Relaxed structures: MnCrAlO4

One point defect at a time was put into MnCrAlO4: Al vacancy; Cr-on-Al antisite; Mn vacancy. The perfect cell has 28 atoms. Its lattice was held, and the atoms relaxed.

MnCrAlO4 (Imma), spin-polarized, relaxed in r2SCAN:
{"group": "Imma", "cell": {"a": 5.779, "b": 5.957, "c": 8.304}, "sites": [["Al", "4c", 0.25, 0.25, 0.25], ["Cr", "4a", 0, 0, 0], ["Mn", "4e", 0, 0.25, 0.6302], ["O", "8h", 0, 0.037, 0.2396], ["O", "8i", 0.2272, 0.25, 0.0204]]}

MnCrAlO4 (Imma), spin-polarized, relaxed in PBEsol:
{"group": "Imma", "cell": {"a": 5.749, "b": 5.928, "c": 8.253}, "sites": [["Al", "4c", 0.25, 0.25, 0.25], ["Cr", "4a", 0, 0, 0], ["Mn", "4e", 0, 0.25, 0.6309], ["O", "8h", 0, 0.0357, 0.2397], ["O", "8i", 0.2274, 0.25, 0.0187]]}

MnCrAlO4 (Imma), spin-polarized, relaxed in r2SCAN+rVV10:
{"group": "Imma", "cell": {"a": 5.763, "b": 5.945, "c": 8.282}, "sites": [["Al", "4c", 0.25, 0.25, 0.25], ["Cr", "4a", 0, 0, 0], ["Mn", "4e", 0, 0.25, 0.6306], ["O", "8h", 0, 0.0369, 0.2398], ["O", "8i", 0.2275, 0.25, 0.0202]]}

A neutral Al vacancy in MnCrAlO4 (Imma), 28-atom cell, spin-polarized, relaxed in r2SCAN:
{"group": "P2/m", "cell": {"a": 5.779, "b": 5.957, "c": 8.304, "beta": 90.0}, "sites": [["Al", "1a", 0, 0, 0], ["Al", "1f", 0, 0.5, 0.5], ["Al", "1h", 0.5, 0.5, 0.5], ["Cr", "4o", 0.2528, 0.2458, 0.2457], ["Mn", "2m", 0.2496, 0, 0.6176], ["Mn", "2n", 0.248, 0.5, 0.8872], ["O", "2m", 0.0166, 0, 0.2304], ["O", "2m", 0.4459, 0, 0.2676], ["O", "2n", 0.0229, 0.5, 0.2711], ["O", "2n", 0.4804, 0.5, 0.2674], ["O", "4o", 0.2244, 0.2391, 0.0221], ["O", "4o", 0.2489, 0.2881, 0.4897]]}

A neutral Al vacancy in MnCrAlO4 (Imma), 28-atom cell, spin-polarized, relaxed in PBEsol:
{"group": "P2/m", "cell": {"a": 5.749, "b": 5.928, "c": 8.253, "beta": 90.0}, "sites": [["Al", "1a", 0, 0, 0], ["Al", "1f", 0, 0.5, 0.5], ["Al", "1h", 0.5, 0.5, 0.5], ["Cr", "4o", 0.2537, 0.246, 0.2447], ["Mn", "2m", 0.2517, 0, 0.6187], ["Mn", "2n", 0.2483, 0.5, 0.8866], ["O", "2m", 0.0157, 0, 0.2327], ["O", "2m", 0.4473, 0, 0.268], ["O", "2n", 0.0225, 0.5, 0.269], ["O", "2n", 0.4801, 0.5, 0.2654], ["O", "4o", 0.2255, 0.2395, 0.022], ["O", "4o", 0.2492, 0.2859, 0.4904]]}

A neutral Al vacancy in MnCrAlO4 (Imma), 28-atom cell, spin-polarized, relaxed in r2SCAN+rVV10:
{"group": "P2/m", "cell": {"a": 5.763, "b": 5.945, "c": 8.282, "beta": 90.0}, "sites": [["Al", "1a", 0, 0, 0], ["Al", "1f", 0, 0.5, 0.5], ["Al", "1h", 0.5, 0.5, 0.5], ["Cr", "4o", 0.2534, 0.2458, 0.2454], ["Mn", "2m", 0.249, 0, 0.6174], ["Mn", "2n", 0.2482, 0.5, 0.887], ["O", "2m", 0.017, 0, 0.2306], ["O", "2m", 0.4473, 0, 0.267], ["O", "2n", 0.023, 0.5, 0.2707], ["O", "2n", 0.4809, 0.5, 0.2674], ["O", "4o", 0.2252, 0.2388, 0.0214], ["O", "4o", 0.2489, 0.2878, 0.4897]]}

A neutral Cr-on-Al antisite in MnCrAlO4 (Imma), 28-atom cell, spin-polarized, relaxed in r2SCAN:
{"group": "P2/m", "cell": {"a": 5.779, "b": 5.957, "c": 8.304, "beta": 90.0}, "sites": [["Al", "1a", 0, 0, 0], ["Al", "1f", 0, 0.5, 0.5], ["Al", "1h", 0.5, 0.5, 0.5], ["Cr", "1d", 0.5, 0, 0], ["Cr", "4o", 0.2458, 0.2504, 0.2519], ["Mn", "2m", 0.2506, 0, 0.6183], ["Mn", "2n", 0.2524, 0.5, 0.8788], ["O", "2m", 0.0195, 0, 0.2304], ["O", "2m", 0.4713, 0, 0.2381], ["O", "2n", 0.02, 0.5, 0.2714], ["O", "2n", 0.4744, 0.5, 0.2706], ["O", "4o", 0.2411, 0.2183, 0.0129], ["O", "4o", 0.2496, 0.2877, 0.4905]]}

A neutral Cr-on-Al antisite in MnCrAlO4 (Imma), 28-atom cell, spin-polarized, relaxed in PBEsol:
{"group": "P2/m", "cell": {"a": 5.749, "b": 5.928, "c": 8.253, "beta": 90.0}, "sites": [["Al", "1a", 0, 0, 0], ["Al", "1f", 0, 0.5, 0.5], ["Al", "1h", 0.5, 0.5, 0.5], ["Cr", "1d", 0.5, 0, 0], ["Cr", "4o", 0.246, 0.2503, 0.2518], ["Mn", "2m", 0.2509, 0, 0.6186], ["Mn", "2n", 0.2532, 0.5, 0.88], ["O", "2m", 0.0195, 0, 0.2316], ["O", "2m", 0.4719, 0, 0.2381], ["O", "2n", 0.0197, 0.5, 0.2693], ["O", "2n", 0.4745, 0.5, 0.269], ["O", "4o", 0.2424, 0.2192, 0.0127], ["O", "4o", 0.2497, 0.2861, 0.4907]]}

A neutral Cr-on-Al antisite in MnCrAlO4 (Imma), 28-atom cell, spin-polarized, relaxed in r2SCAN+rVV10:
{"group": "P2/m", "cell": {"a": 5.763, "b": 5.945, "c": 8.282, "beta": 90.0}, "sites": [["Al", "1a", 0, 0, 0], ["Al", "1f", 0, 0.5, 0.5], ["Al", "1h", 0.5, 0.5, 0.5], ["Cr", "1d", 0.5, 0, 0], ["Cr", "4o", 0.2458, 0.2504, 0.2519], ["Mn", "2m", 0.2505, 0, 0.6179], ["Mn", "2n", 0.2526, 0.5, 0.8791], ["O", "2m", 0.0191, 0, 0.2305], ["O", "2m", 0.4716, 0, 0.2383], ["O", "2n", 0.0197, 0.5, 0.2712], ["O", "2n", 0.4746, 0.5, 0.2704], ["O", "4o", 0.2411, 0.2184, 0.0127], ["O", "4o", 0.2496, 0.2876, 0.4907]]}

A neutral Mn vacancy in MnCrAlO4 (Imma), 28-atom cell, spin-polarized, relaxed in r2SCAN:
27
Lattice="-5.7791 0 0 0 -5.9569 0 0 0 8.3038" pbc="T T T"
Cr 0 -5.911 0.011
Cr 0 -3.024 0.011
O -4.466 -1.489 0.153
O -1.313 -1.489 0.153
O 0 -2.749 1.977
O 0 -0.23 1.977
Al -4.326 -1.489 2.063
Al -1.453 -1.489 2.063
O -2.89 -2.71 2.251
O -2.89 -0.268 2.251
Mn 0 -4.468 3.023
O -4.216 -1.489 4.027
O -1.563 -1.489 4.027
Cr -2.89 -5.953 4.1
Cr -2.89 -2.982 4.1
O -4.195 -4.468 4.302
O -1.584 -4.468 4.302
Mn 0 -1.489 5.247
O -2.89 -5.748 6.126
O -2.89 -3.188 6.126
Al -4.324 -4.468 6.241
Al -1.455 -4.468 6.241
O 0 -5.748 6.299
O 0 -3.187 6.299
Mn -2.89 -1.489 7.259
O -4.549 -4.468 8.117
O -1.23 -4.468 8.117

A neutral Mn vacancy in MnCrAlO4 (Imma), 28-atom cell, spin-polarized, relaxed in PBEsol:
27
Lattice="-5.7489 0 0 0 -5.9282 0 0 0 8.2533" pbc="T T T"
Cr 0 -5.889 0.009
Cr 0 -3.003 0.009
O -4.436 -1.482 0.135
O -1.313 -1.482 0.135
O 0 -2.745 1.963
O 0 -0.219 1.963
Al -4.293 -1.482 2.051
Al -1.456 -1.482 2.051
O -2.874 -2.716 2.239
O -2.874 -0.248 2.239
Mn 0 -4.446 3.005
O -4.193 -1.482 4.02
O -1.555 -1.482 4.02
Cr -2.874 -5.926 4.078
Cr -2.874 -2.966 4.078
O -4.173 -4.446 4.264
O -1.576 -4.446 4.264
Mn 0 -1.482 5.218
O -2.874 -5.726 6.091
O -2.874 -3.167 6.091
Al -4.302 -4.446 6.206
Al -1.447 -4.446 6.206
O 0 -5.73 6.259
O 0 -3.162 6.259
Mn -2.874 -1.482 7.201
O -4.531 -4.446 8.079
O -1.218 -4.446 8.079

A neutral Mn vacancy in MnCrAlO4 (Imma), 28-atom cell, spin-polarized, relaxed in r2SCAN+rVV10:
27
Lattice="-5.7627 0 0 0 -5.945 0 0 0 8.2822" pbc="T T T"
Cr 0 -5.9 0.013
Cr 0 -3.018 0.013
O -4.452 -1.486 0.15
O -1.311 -1.486 0.15
O 0 -2.743 1.974
O 0 -0.229 1.974
Al -4.311 -1.486 2.057
Al -1.452 -1.486 2.057
O -2.881 -2.712 2.238
O -2.881 -0.261 2.238
Mn 0 -4.459 3.011
O -4.205 -1.486 4.017
O -1.557 -1.486 4.017
Cr -2.881 -5.94 4.089
Cr -2.881 -2.977 4.089
O -4.187 -4.459 4.291
O -1.576 -4.459 4.291
Mn 0 -1.486 5.235
O -2.881 -5.738 6.111
O -2.881 -3.18 6.111
Al -4.311 -4.459 6.227
Al -1.451 -4.459 6.227
O 0 -5.738 6.284
O 0 -3.18 6.284
Mn -2.881 -1.486 7.237
O -4.531 -4.459 8.102
O -1.232 -4.459 8.102
